Relaxed structures from a DFT study of the gas-phase ligand exchange CuCl + Al(CH3)3 → Cu(CH3) + Al(CH3)2Cl

They can include metastable forms and fragments. Learned potentials proposed many of the starting structures.

A free molecule (1 C, 1 Cu and 3 H atoms, singlet), relaxed in ωB97X-D3(BJ):
5
pbc="F F F"
Cu -0.469 1.407 -0.926
C 0.043 -0.128 0.084
H -0.634 -0.248 0.944
H -0.013 -1.026 -0.551
H 1.075 -0.005 0.449

An intermediate (1 Al, 3 C, 1 Cl, 1 Cu and 9 H atoms, singlet), relaxed in ωB97X-D3(BJ):
15
pbc="F F F"
Cu 0.236 1.767 1.513
Cl -1.945 1.44 1.287
Al -0.477 0.039 0.047
C 1.651 0.72 0.572
H 1.67 -0.136 -0.132
H 2.26 0.365 1.421
H 2.208 1.508 0.038
C -0.697 0.522 -1.827
H -1.721 0.305 -2.174
H -0.005 -0.036 -2.482
H -0.518 1.597 -1.996
C -0.636 -1.744 0.814
H -1.659 -2.139 0.689
H -0.417 -1.745 1.895
H 0.051 -2.464 0.337
